Relaxed structures: I-42m Cu2CdGeTe4(103) on Fd-3m Si(100)

2 cells of Cu2CdGeTe4(103) on 9 of Si(100), with [3-1-1] along [011]; the film is strained by +1.9% and −3.7% in the plane and +1.0% along its normal. The learned potential PET-MAD placed the film on the substrate, for up to three pairs of terminations. DFT then relaxed up to 6 Å on each side of the interface, with the rest of the substrate held and the rest of the film rigid, and the same atoms of each slab alone.

The interface (14 Cd, 28 Cu, 14 Ge, 18 H, 153 Si and 56 Te atoms), relaxed in r2SCAN+rVV10:
283
Lattice="-11.5209 0 0 -3.8403 -11.5209 0 0 0 60.48" pbc="T T F"
H -13.438 -9.861 6.652
H -9.598 -9.861 6.652
H -5.758 -9.861 6.652
H -13.438 -6.021 6.652
H -9.598 -6.021 6.652
H -5.758 -6.021 6.652
H -9.598 -2.181 6.652
H -5.758 -2.181 6.652
H -1.918 -2.181 6.652
H -13.447 -7.83 7.802
H -9.606 -7.83 7.802
H -5.766 -7.83 7.802
H -9.606 -3.99 7.802
H -5.766 -3.99 7.802
H -1.926 -3.99 7.802
H -9.606 -0.15 7.802
H -5.766 -0.15 7.802
H -1.926 -0.15 7.802
Si -13.441 -9.298 8.026
Si -9.601 -9.298 8.026
Si -5.761 -9.298 8.026
Si -9.601 -5.457 8.026
Si -5.761 -5.457 8.026
Si -1.92 -5.457 8.026
Si -9.601 -1.617 8.026
Si -5.761 -1.617 8.026
Si -1.92 -1.617 8.026
Si -11.522 -9.625 9.317
Si -7.682 -9.625 9.317
Si -3.842 -9.625 9.317
Si -11.522 -5.785 9.317
Si -7.682 -5.785 9.317
Si -3.842 -5.785 9.317
Si -11.522 -1.945 9.317
Si -7.682 -1.945 9.317
Si -3.842 -1.945 9.317
Si -11.521 -7.703 10.674
Si -7.68 -7.703 10.674
Si -3.84 -7.703 10.674
Si -11.521 -3.863 10.674
Si -7.68 -3.863 10.674
Si -3.84 -3.863 10.674
Si -11.521 -0.022 10.674
Si -7.68 -0.022 10.674
Si -3.84 -0.022 10.674
Si -13.441 -11.519 12.03
Si -9.601 -11.519 12.03
Si -5.761 -11.519 12.03
Si -13.441 -7.679 12.03
Si -9.601 -7.679 12.03
Si -5.761 -7.679 12.03
Si -9.601 -3.838 12.03
Si -5.761 -3.838 12.03
Si -1.921 -3.838 12.03
Si -13.441 -9.601 13.384
Si -9.601 -9.601 13.384
Si -5.76 -9.601 13.384
Si -9.601 -5.76 13.384
Si -5.76 -5.76 13.384
Si -1.92 -5.76 13.384
Si -9.601 -1.92 13.384
Si -5.76 -1.92 13.384
Si -1.92 -1.92 13.384
Si -11.521 -9.601 14.742
Si -7.681 -9.601 14.742
Si -3.84 -9.601 14.742
Si -11.521 -5.76 14.742
Si -7.681 -5.76 14.742
Si -3.84 -5.76 14.742
Si -11.521 -1.92 14.742
Si -7.681 -1.92 14.742
Si -3.84 -1.92 14.742
Si -11.521 -7.681 16.1
Si -7.681 -7.681 16.1
Si -3.84 -7.681 16.1
Si -11.521 -3.84 16.1
Si -7.681 -3.84 16.1
Si -3.84 -3.84 16.1
Si -7.681 0 16.1
Si -3.84 0 16.1
Si 0 0 16.1
Si -13.441 -7.681 17.458
Si -9.601 -7.681 17.458
Si -5.76 -7.681 17.458
Si -9.601 -3.84 17.458
Si -5.76 -3.84 17.458
Si -1.92 -3.84 17.458
Si -9.601 0 17.458
Si -5.76 0 17.458
Si -1.92 0 17.458
Si -13.441 -9.601 18.815
Si -9.601 -9.601 18.815
Si -5.76 -9.601 18.815
Si -9.601 -5.76 18.815
Si -5.76 -5.76 18.815
Si -1.92 -5.76 18.815
Si -9.601 -1.92 18.815
Si -5.76 -1.92 18.815
Si -1.92 -1.92 18.815
Si -11.521 -9.601 20.173
Si -7.681 -9.601 20.173
Si -3.84 -9.601 20.173
Si -11.521 -5.76 20.173
Si -7.681 -5.76 20.173
Si -3.84 -5.76 20.173
Si -11.521 -1.92 20.173
Si -7.681 -1.92 20.173
Si -3.84 -1.92 20.173
Si -11.521 -7.681 21.531
Si -7.681 -7.681 21.531
Si -3.84 -7.681 21.531
Si -11.521 -3.84 21.531
Si -7.681 -3.84 21.531
Si -3.84 -3.84 21.531
Si -7.681 0 21.531
Si -3.84 0 21.531
Si 0 0 21.531
Si -13.441 -7.681 22.889
Si -9.601 -7.681 22.889
Si -5.76 -7.681 22.889
Si -9.601 -3.84 22.889
Si -5.76 -3.84 22.889
Si -1.92 -3.84 22.889
Si -9.601 0 22.889
Si -5.76 0 22.889
Si -1.92 0 22.889
Si -13.441 -9.601 24.246
Si -9.601 -9.601 24.246
Si -5.76 -9.601 24.246
Si -9.601 -5.76 24.246
Si -5.76 -5.76 24.246
Si -1.92 -5.76 24.246
Si -9.601 -1.92 24.246
Si -5.76 -1.92 24.246
Si -1.92 -1.92 24.246
Si -3.848 -9.628 25.549
Si -11.519 -9.643 25.613
Si -7.665 -9.582 25.64
Si -11.519 -5.761 25.551
Si -7.68 -5.687 25.583
Si -7.672 -1.976 25.637
Si -3.842 -1.926 25.559
Si -3.853 -5.756 25.657
Si -11.53 -1.891 25.655
Si -3.875 -7.778 26.93
Si -11.488 -7.668 26.884
Si -7.661 -7.564 26.922
Si -11.496 -3.888 26.93
Si -3.77 -0.057 26.939
Si -3.905 -11.428 27.021
Si -3.891 -3.77 26.992
Si -7.674 -0.063 26.98
Si -7.684 -3.871 27.092
Si -13.416 -7.67 28.189
Si -1.91 -3.729 28.238
Si -5.775 -7.671 28.342
Si -9.595 -7.559 28.254
Si -5.683 -0.118 28.254
Si -9.623 -0.025 28.316
Si -9.665 -3.893 28.42
Si -5.814 -11.495 28.49
Si -5.748 -3.833 28.519
Si -9.143 -9.597 29.271
Si -2.382 -5.721 29.378
Si -13.144 -9.561 29.538
Si -6.718 -9.517 29.601
Si -4.874 -5.842 29.613
Si -10.341 -1.908 29.554
Si -1.279 -1.917 29.67
Si -6.054 -1.877 29.806
Si -9.557 -5.803 29.856
Te -11.896 -5.419 31.044
Te -11.043 -9.67 31.066
Te -3.612 -9.581 31.067
Cu -6.987 -0.711 31.627
Ge -4.717 -7.175 31.659
Cu -8.313 -6.209 31.725
Ge -2.067 -2.657 31.894
Te -9.253 -1.96 31.896
Te -7.009 -8.501 32.017
Te -4.758 -2.464 31.957
Cd -14.47 -11.456 33.274
Cd -12.149 -6.57 33.612
Te -1.781 -0.669 33.649
Te -3.608 -6.265 33.765
Cu -5.267 -4.274 33.914
Cu -7.26 -10.239 34
Te -7.67 -5.209 34.003
Te -9.727 -10.975 34.061
Ge -9.345 -3.153 34.643
Ge -11.261 -8.845 34.675
Te -11.684 -4.283 35.316
Te -13.577 -9.93 35.417
Cu -3.754 -8.019 35.633
Cu -1.774 -2.293 35.632
Te -6.102 -9.004 35.954
Te -4.16 -3.17 35.99
Cd -7.803 -6.78 36.384
Cd -5.916 -1.007 36.436
Te -10.367 -7.882 36.961
Te -8.447 -2.122 36.961
Cu -11.791 -5.819 37.342
Cu -9.871 -0.059 37.342
Te -2.678 -6.672 37.546
Te -0.758 -0.912 37.546
Ge -6.206 -10.486 38.167
Ge -4.286 -4.726 38.167
Te -8.641 -11.311 38.749
Te -6.721 -5.55 38.749
Cu -10.274 -9.385 39.021
Cu -8.354 -3.624 39.021
Te -12.603 -10.414 39.34
Te -10.683 -4.654 39.34
Cd -2.785 -8.259 39.861
Cd -0.865 -2.498 39.861
Te -5.403 -9.236 40.335
Te -3.483 -3.476 40.335
Cu -6.827 -7.173 40.716
Cu -4.907 -1.412 40.716
Te -9.235 -8.026 40.92
Te -7.314 -2.266 40.92
Ge -10.843 -6.08 41.541
Ge -8.922 -0.319 41.541
Te -13.278 -6.904 42.123
Te -11.358 -1.144 42.123
Cu -5.31 -10.739 42.394
Cu -3.39 -4.978 42.394
Te -5.719 -6.008 42.714
Te -3.799 -0.247 42.714
Cd -9.342 -9.613 43.235
Cd -7.422 -3.852 43.235
Te -11.96 -10.59 43.709
Te -10.04 -4.83 43.709
Cu -13.384 -8.527 44.09
Cu -11.463 -2.766 44.09
Te -4.271 -9.38 44.294
Te -2.35 -3.619 44.294
Ge -5.878 -7.434 44.915
Ge -3.958 -1.673 44.915
Te -8.314 -8.258 45.496
Te -6.394 -2.498 45.496
Cu -9.947 -6.332 45.768
Cu -8.027 -0.572 45.768
Te -12.276 -7.361 46.088
Te -10.356 -1.601 46.088
Cd -4.378 -10.967 46.609
Cd -2.458 -5.206 46.609
Te -5.076 -6.183 47.083
Te -3.156 -0.423 47.083
Cu -8.419 -9.88 47.464
Cu -6.499 -4.12 47.464
Te -10.827 -10.734 47.668
Te -8.907 -4.973 47.668
Ge -12.435 -8.787 48.289
Ge -10.515 -3.027 48.289
Te -3.349 -9.621 48.841
Te -1.428 -3.86 48.841
Cu -4.974 -7.683 49.15
Cu -3.054 -1.923 49.15
Te -7.315 -8.692 49.472
Te -5.395 -2.931 49.472
Cd -9.019 -6.532 50.048
Cd -7.098 -0.772 50.048
Te -11.711 -7.438 50.411
Te -9.79 -1.677 50.411
Cu -14.917 -11.016 50.996
Te -3.893 -6.326 51.025
Cu -12.996 -5.256 50.996
Te -1.973 -0.565 51.025
Ge -7.525 -10.203 51.63
Ge -5.605 -4.443 51.63
Cu -12.327 -9.329 51.912
Cu -10.407 -3.568 51.912
Te -10.068 -10.667 52.227
Te -8.148 -4.907 52.227
Cd -4.135 -8.615 52.643
Cd -2.215 -2.855 52.643
Cu -7.56 -7.067 53.127
Cu -5.64 -1.307 53.127
Te -13.879 -10.601 53.304
Te -11.959 -4.84 53.304
Te -6.646 -9.178 53.859
Te -4.726 -3.418 53.859

The strained slab of I-42m Cu2CdGeTe4(103) alone (14 Cd, 28 Cu, 14 Ge and 56 Te atoms), relaxed in r2SCAN+rVV10:
112
Lattice="-11.5209 0 0 -3.8403 -11.5209 0 0 0 38.4" pbc="T T F"
Te -14.497 -9.624 7.662
Te -12.576 -3.864 7.662
Te -7.064 -8.701 8.591
Te -5.143 -2.94 8.592
Ge -4.604 -8.184 8.834
Ge -2.683 -2.424 8.834
Te -10.967 -7.835 9.387
Te -9.048 -2.074 9.387
Cu -8.586 -7.133 9.787
Cu -6.666 -1.372 9.786
Cd -14.498 -11.376 9.88
Cd -12.577 -5.616 9.88
Te -3.793 -6.421 10.504
Te -1.873 -0.661 10.504
Cu -7.146 -10.055 10.777
Cu -5.225 -4.295 10.777
Te -9.498 -11.032 11.085
Te -7.578 -5.271 11.085
Ge -11.174 -9.108 11.644
Ge -9.254 -3.348 11.644
Te -13.608 -9.965 12.205
Te -11.688 -4.205 12.205
Cu -3.676 -8.007 12.51
Cu -1.756 -2.246 12.51
Te -6.014 -9.012 12.834
Te -4.094 -3.252 12.834
Cd -7.754 -6.881 13.368
Cd -5.834 -1.121 13.369
Te -10.361 -7.859 13.824
Te -8.44 -2.099 13.824
Cu -11.784 -5.796 14.205
Cu -9.864 -0.035 14.205
Te -2.671 -6.649 14.409
Te -0.751 -0.889 14.409
Ge -6.199 -10.463 15.03
Ge -4.279 -4.703 15.03
Te -8.634 -11.288 15.612
Te -6.714 -5.527 15.612
Cu -10.268 -9.362 15.883
Cu -8.347 -3.601 15.883
Te -12.596 -10.391 16.204
Te -10.676 -4.631 16.204
Cd -2.779 -8.236 16.724
Cd -0.858 -2.475 16.724
Te -5.396 -9.213 17.198
Te -3.476 -3.453 17.198
Cu -6.82 -7.15 17.579
Cu -4.9 -1.389 17.579
Te -9.228 -8.003 17.783
Te -7.308 -2.243 17.783
Ge -10.836 -6.057 18.404
Ge -8.915 -0.296 18.404
Te -13.271 -6.881 18.985
Te -11.351 -1.121 18.985
Cu -5.303 -10.716 19.257
Cu -3.383 -4.955 19.257
Te -5.712 -5.984 19.577
Te -3.792 -0.224 19.577
Cd -9.335 -9.59 20.098
Cd -7.415 -3.829 20.098
Te -11.953 -10.567 20.572
Te -10.033 -4.806 20.572
Cu -13.377 -8.504 20.953
Cu -11.457 -2.743 20.953
Te -4.264 -9.357 21.157
Te -2.343 -3.596 21.157
Ge -5.872 -7.41 21.778
Ge -3.951 -1.65 21.778
Te -8.307 -8.235 22.359
Te -6.387 -2.474 22.359
Cu -9.94 -6.309 22.631
Cu -8.02 -0.548 22.631
Te -12.269 -7.338 22.951
Te -10.349 -1.578 22.951
Cd -4.371 -10.944 23.471
Cd -2.451 -5.183 23.471
Te -5.069 -6.16 23.946
Te -3.149 -0.4 23.946
Cu -8.412 -9.857 24.327
Cu -6.492 -4.097 24.327
Te -10.82 -10.711 24.531
Te -8.9 -4.95 24.531
Ge -12.428 -8.764 25.152
Ge -10.508 -3.004 25.152
Te -3.342 -9.598 25.704
Te -1.422 -3.837 25.704
Cu -4.967 -7.66 26.013
Cu -3.047 -1.9 26.013
Te -7.308 -8.668 26.335
Te -5.388 -2.908 26.335
Cd -9.012 -6.509 26.911
Cd -7.092 -0.749 26.911
Te -11.704 -7.415 27.274
Te -9.784 -1.654 27.274
Cu -14.91 -10.993 27.859
Te -3.887 -6.303 27.888
Cu -12.99 -5.233 27.859
Te -1.966 -0.542 27.888
Ge -7.518 -10.18 28.494
Ge -5.598 -4.42 28.494
Cu -12.32 -9.306 28.775
Cu -10.4 -3.545 28.775
Te -10.061 -10.644 29.09
Te -8.141 -4.884 29.09
Cd -4.128 -8.592 29.506
Cd -2.208 -2.832 29.506
Cu -7.553 -7.044 29.99
Cu -5.633 -1.284 29.99
Te -13.872 -10.578 30.167
Te -11.952 -4.817 30.167
Te -6.639 -9.155 30.722
Te -4.719 -3.395 30.722

The interface (14 Cd, 28 Cu, 14 Ge, 18 H, 153 Si and 56 Te atoms), relaxed in r2SCAN+rVV10:
283
Lattice="-11.5209 0 0 -3.8403 -11.5209 0 0 0 60.48" pbc="T T F"
H -13.438 -9.861 6.603
H -9.598 -9.861 6.603
H -5.758 -9.861 6.603
H -13.438 -6.021 6.603
H -9.598 -6.021 6.603
H -5.758 -6.021 6.603
H -9.598 -2.181 6.603
H -5.758 -2.181 6.603
H -1.918 -2.181 6.603
H -13.447 -7.83 7.753
H -9.606 -7.83 7.753
H -5.766 -7.83 7.753
H -9.606 -3.99 7.753
H -5.766 -3.99 7.753
H -1.926 -3.99 7.753
H -9.606 -0.15 7.753
H -5.766 -0.15 7.753
H -1.926 -0.15 7.753
Si -13.441 -9.298 7.977
Si -9.601 -9.298 7.977
Si -5.761 -9.298 7.977
Si -9.601 -5.457 7.977
Si -5.761 -5.457 7.977
Si -1.92 -5.457 7.977
Si -9.601 -1.617 7.977
Si -5.761 -1.617 7.977
Si -1.92 -1.617 7.977
Si -11.522 -9.625 9.268
Si -7.682 -9.625 9.268
Si -3.842 -9.625 9.268
Si -11.522 -5.785 9.268
Si -7.682 -5.785 9.268
Si -3.842 -5.785 9.268
Si -11.522 -1.945 9.268
Si -7.682 -1.945 9.268
Si -3.842 -1.945 9.268
Si -11.521 -7.703 10.624
Si -7.68 -7.703 10.624
Si -3.84 -7.703 10.624
Si -11.521 -3.863 10.624
Si -7.68 -3.863 10.624
Si -3.84 -3.863 10.624
Si -11.521 -0.022 10.624
Si -7.68 -0.022 10.624
Si -3.84 -0.022 10.624
Si -13.441 -11.519 11.98
Si -9.601 -11.519 11.98
Si -5.761 -11.519 11.98
Si -13.441 -7.679 11.98
Si -9.601 -7.679 11.98
Si -5.761 -7.679 11.98
Si -9.601 -3.838 11.98
Si -5.761 -3.838 11.98
Si -1.921 -3.838 11.98
Si -13.441 -9.601 13.335
Si -9.601 -9.601 13.335
Si -5.76 -9.601 13.335
Si -9.601 -5.76 13.335
Si -5.76 -5.76 13.335
Si -1.92 -5.76 13.335
Si -9.601 -1.92 13.335
Si -5.76 -1.92 13.335
Si -1.92 -1.92 13.335
Si -11.521 -9.601 14.693
Si -7.681 -9.601 14.693
Si -3.84 -9.601 14.693
Si -11.521 -5.76 14.693
Si -7.681 -5.76 14.693
Si -3.84 -5.76 14.693
Si -11.521 -1.92 14.693
Si -7.681 -1.92 14.693
Si -3.84 -1.92 14.693
Si -11.521 -7.681 16.05
Si -7.681 -7.681 16.05
Si -3.84 -7.681 16.05
Si -11.521 -3.84 16.05
Si -7.681 -3.84 16.05
Si -3.84 -3.84 16.05
Si -7.681 0 16.05
Si -3.84 0 16.05
Si 0 0 16.05
Si -13.441 -7.681 17.408
Si -9.601 -7.681 17.408
Si -5.76 -7.681 17.408
Si -9.601 -3.84 17.408
Si -5.76 -3.84 17.408
Si -1.92 -3.84 17.408
Si -9.601 0 17.408
Si -5.76 0 17.408
Si -1.92 0 17.408
Si -13.441 -9.601 18.766
Si -9.601 -9.601 18.766
Si -5.76 -9.601 18.766
Si -9.601 -5.76 18.766
Si -5.76 -5.76 18.766
Si -1.92 -5.76 18.766
Si -9.601 -1.92 18.766
Si -5.76 -1.92 18.766
Si -1.92 -1.92 18.766
Si -11.521 -9.601 20.124
Si -7.681 -9.601 20.124
Si -3.84 -9.601 20.124
Si -11.521 -5.76 20.124
Si -7.681 -5.76 20.124
Si -3.84 -5.76 20.124
Si -11.521 -1.92 20.124
Si -7.681 -1.92 20.124
Si -3.84 -1.92 20.124
Si -11.521 -7.681 21.481
Si -7.681 -7.681 21.481
Si -3.84 -7.681 21.481
Si -11.521 -3.84 21.481
Si -7.681 -3.84 21.481
Si -3.84 -3.84 21.481
Si -7.681 0 21.481
Si -3.84 0 21.481
Si 0 0 21.481
Si -13.441 -7.681 22.839
Si -9.601 -7.681 22.839
Si -5.76 -7.681 22.839
Si -9.601 -3.84 22.839
Si -5.76 -3.84 22.839
Si -1.92 -3.84 22.839
Si -9.601 0 22.839
Si -5.76 0 22.839
Si -1.92 0 22.839
Si -13.441 -9.601 24.197
Si -9.601 -9.601 24.197
Si -5.76 -9.601 24.197
Si -9.601 -5.76 24.197
Si -5.76 -5.76 24.197
Si -1.92 -5.76 24.197
Si -9.601 -1.92 24.197
Si -5.76 -1.92 24.197
Si -1.92 -1.92 24.197
Si -11.536 -9.581 25.549
Si -3.845 -9.56 25.543
Si -11.533 -1.981 25.522
Si -7.69 -1.956 25.532
Si -7.666 -9.627 25.576
Si -11.524 -5.843 25.566
Si -7.659 -5.748 25.586
Si -3.824 -5.702 25.58
Si -3.835 -1.914 25.579
Si -7.81 -0.013 26.803
Si -0.035 -0.02 26.787
Si -7.584 -7.7 26.917
Si -3.791 -7.628 26.921
Si -11.562 -3.924 26.874
Si -11.477 -7.741 27.027
Si -7.633 -3.818 26.967
Si -3.781 -3.789 27.003
Si -3.862 -0.017 26.975
Si -5.939 -0.023 28.139
Si -9.646 -3.841 28.193
Si -9.711 -0.111 28.181
Si -9.435 -7.791 28.329
Si -5.691 -7.678 28.328
Si -1.85 -0.14 28.262
Si -13.439 -7.697 28.378
Si -5.699 -3.804 28.369
Si -1.847 -3.85 28.398
Si -14.079 -9.728 29.438
Si -4.956 -9.67 29.405
Si -9.599 -5.775 29.532
Si -10.218 -1.989 29.506
Si -9.825 -9.739 29.619
Si -6.107 -1.802 29.631
Si -5.59 -5.752 29.7
Si -1.084 -1.985 29.71
Si -2.103 -5.784 29.755
Cu -1.947 -0.003 30.657
Te -4.52 -0.175 31.003
Cu -3.874 -5.334 31.053
Cd -8.259 -2.027 31.087
Te -11.513 -5.741 31.221
Te -7.688 -5.284 31.162
Cd -11.07 -8.679 31.562
Te -13.383 -10.169 31.873
Te -5.744 -9.181 31.946
Cu -1.453 -1.994 32.02
Te -3.48 -3.454 32.618
Cu -3.504 -8.507 32.82
Ge -7.214 -7.102 33.257
Ge -5.109 -1.398 33.385
Te -7.671 -1.958 33.815
Te -9.694 -7.914 33.879
Cu -9.454 -0.155 34.118
Cu -11.444 -6.136 34.22
Te -11.738 -1.235 34.166
Te -2.349 -6.884 34.338
Cd -5.529 -10.415 34.673
Cd -4.042 -4.768 35.039
Te -8.159 -11.417 35.376
Te -6.632 -5.627 35.43
Cu -9.801 -9.539 35.83
Cu -8.048 -3.587 35.778
Te -12.246 -10.263 35.923
Te -10.398 -4.524 35.869
Ge -13.851 -8.295 36.544
Ge -11.931 -2.534 36.544
Te -4.766 -9.119 37.125
Te -2.846 -3.359 37.125
Cu -6.399 -7.193 37.397
Cu -4.479 -1.433 37.397
Te -8.728 -8.223 37.717
Te -6.808 -2.462 37.717
Cd -10.431 -6.067 38.237
Cd -8.511 -0.307 38.237
Te -13.049 -7.045 38.712
Te -11.129 -1.284 38.712
Cu -4.872 -10.742 39.093
Cu -2.951 -4.981 39.093
Te -5.359 -5.835 39.297
Te -3.439 -0.074 39.297
Ge -8.887 -9.649 39.918
Ge -6.967 -3.888 39.918
Te -11.323 -10.473 40.499
Te -9.403 -4.713 40.499
Cu -12.956 -8.547 40.771
Cu -11.036 -2.787 40.771
Te -3.764 -9.576 41.091
Te -1.844 -3.816 41.091
Cd -5.467 -7.421 41.611
Cd -3.547 -1.661 41.611
Te -8.085 -8.399 42.085
Te -6.165 -2.638 42.085
Cu -9.508 -6.335 42.467
Cu -7.588 -0.575 42.467
Te -11.916 -7.188 42.67
Te -9.996 -1.428 42.67
Ge -3.923 -11.003 43.292
Ge -2.003 -5.242 43.292
Te -4.439 -6.067 43.873
Te -2.518 -0.306 43.873
Cu -7.992 -9.901 44.145
Cu -6.072 -4.141 44.145
Te -10.321 -10.93 44.465
Te -8.4 -5.17 44.465
Cd -12.024 -8.775 44.985
Cd -10.104 -3.015 44.985
Te -14.642 -9.752 45.459
Te -12.722 -3.992 45.459
Cu -4.544 -7.689 45.84
Cu -2.624 -1.929 45.84
Te -6.952 -8.542 46.044
Te -5.032 -2.782 46.044
Ge -8.56 -6.596 46.666
Ge -6.64 -0.835 46.666
Te -10.995 -7.42 47.247
Te -9.075 -1.66 47.247
Cu -14.549 -11.255 47.519
Cu -12.629 -5.494 47.519
Te -3.436 -6.524 47.839
Te -1.516 -0.763 47.839
Cd -7.06 -10.129 48.359
Cd -5.139 -4.369 48.359
Te -9.69 -11.078 48.837
Te -7.77 -5.318 48.837
Cu -11.13 -9.014 49.211
Cu -9.21 -3.253 49.211
Te -13.512 -9.945 49.447
Te -11.592 -4.184 49.447
Ge -3.58 -7.97 50.045
Ge -1.66 -2.209 50.045
Te -6.092 -8.648 50.555
Te -4.172 -2.888 50.555
Cu -7.611 -6.554 51.128
Cu -5.691 -0.793 51.128
Te -9.881 -7.913 51.174
Te -7.961 -2.153 51.174
Cd -11.806 -5.855 51.785
Cd -9.885 -0.094 51.785
Cu -6.326 -10.719 51.914
Cu -4.405 -4.958 51.914
Te -2.84 -6.894 52.278
Te -0.919 -1.133 52.278
Ge -10.335 -10.119 52.489
Ge -8.415 -4.359 52.489
Te -8.322 -11.433 53.246
Te -6.402 -5.672 53.246
Te -12.443 -10.189 53.838
Te -10.523 -4.428 53.838

The strained slab of I-42m Cu2CdGeTe4(103) alone (14 Cd, 28 Cu, 14 Ge and 56 Te atoms), relaxed in r2SCAN+rVV10:
112
Lattice="-11.5209 0 0 -3.8403 -11.5209 0 0 0 35.84" pbc="T T F"
Te -9.114 -11.46 6.521
Te -7.193 -5.704 6.518
Te -13.542 -10.561 6.905
Te -11.618 -4.797 6.909
Cu -7.109 -10.341 7.307
Cu -5.189 -4.585 7.303
Cd -11.047 -9.693 7.639
Cd -9.121 -3.935 7.638
Te -5.33 -8.89 8.097
Te -3.414 -3.131 8.095
Cu -14.193 -8.826 8.484
Cu -12.283 -3.061 8.481
Ge -7.243 -7.157 8.694
Ge -5.323 -1.395 8.695
Cu -13.173 -11.368 9.3
Te -9.776 -7.774 9.275
Cu -11.252 -5.609 9.302
Te -7.856 -2.013 9.274
Te -13.532 -6.895 9.893
Te -11.613 -1.134 9.892
Cd -5.801 -10.578 10.34
Cd -3.881 -4.819 10.341
Te -6.506 -5.773 10.837
Te -4.585 -0.013 10.837
Cu -9.828 -9.439 11.201
Cu -7.908 -3.678 11.201
Te -12.223 -10.322 11.431
Te -10.302 -4.561 11.431
Ge -13.835 -8.378 12.043
Ge -11.915 -2.618 12.043
Te -4.75 -9.203 12.624
Te -2.829 -3.442 12.624
Cu -6.383 -7.277 12.896
Cu -4.463 -1.516 12.896
Te -8.711 -8.306 13.216
Te -6.791 -2.545 13.216
Cd -10.415 -6.151 13.737
Cd -8.495 -0.39 13.737
Te -13.033 -7.128 14.211
Te -11.112 -1.367 14.211
Cu -4.855 -10.825 14.592
Cu -2.935 -5.064 14.592
Te -5.343 -5.918 14.796
Te -3.423 -0.157 14.796
Ge -8.871 -9.732 15.417
Ge -6.951 -3.971 15.417
Te -11.306 -10.556 15.998
Te -9.386 -4.796 15.998
Cu -12.94 -8.63 16.27
Cu -11.02 -2.87 16.27
Te -3.747 -9.66 16.59
Te -1.827 -3.899 16.59
Cd -5.451 -7.505 17.11
Cd -3.53 -1.744 17.11
Te -8.069 -8.482 17.585
Te -6.148 -2.721 17.585
Cu -9.492 -6.418 17.966
Cu -7.572 -0.658 17.966
Te -11.9 -7.272 18.17
Te -9.979 -1.511 18.17
Ge -3.907 -11.086 18.791
Ge -1.987 -5.325 18.791
Te -4.422 -6.15 19.372
Te -2.502 -0.389 19.372
Cu -7.976 -9.984 19.644
Cu -6.055 -4.224 19.644
Te -10.304 -11.014 19.964
Te -8.384 -5.253 19.964
Cd -12.007 -8.858 20.484
Cd -10.087 -3.098 20.484
Te -14.625 -9.836 20.959
Te -12.705 -4.075 20.959
Cu -4.528 -7.772 21.34
Cu -2.608 -2.012 21.34
Te -6.936 -8.626 21.544
Te -5.016 -2.865 21.544
Ge -8.544 -6.679 22.165
Ge -6.623 -0.919 22.165
Te -10.979 -7.504 22.746
Te -9.059 -1.743 22.746
Cu -14.532 -11.338 23.018
Cu -12.612 -5.578 23.018
Te -3.42 -6.607 23.338
Te -1.5 -0.847 23.338
Cd -7.043 -10.212 23.858
Cd -5.123 -4.452 23.858
Te -9.674 -11.162 24.337
Te -7.753 -5.401 24.337
Cu -11.114 -9.097 24.71
Cu -9.194 -3.336 24.71
Te -13.496 -10.028 24.946
Te -11.576 -4.267 24.946
Ge -3.564 -8.053 25.544
Ge -1.644 -2.292 25.544
Te -6.076 -8.731 26.054
Te -4.156 -2.971 26.054
Cu -7.595 -6.637 26.627
Cu -5.674 -0.876 26.627
Te -9.865 -7.996 26.673
Te -7.944 -2.236 26.673
Cd -11.789 -5.938 27.285
Cd -9.869 -0.177 27.285
Cu -6.309 -10.802 27.413
Cu -4.389 -5.042 27.413
Te -2.823 -6.977 27.777
Te -0.903 -1.217 27.777
Ge -10.318 -10.203 27.989
Ge -8.398 -4.442 27.989
Te -8.306 -11.516 28.745
Te -6.386 -5.756 28.745
Te -12.427 -10.272 29.337
Te -10.507 -4.511 29.337
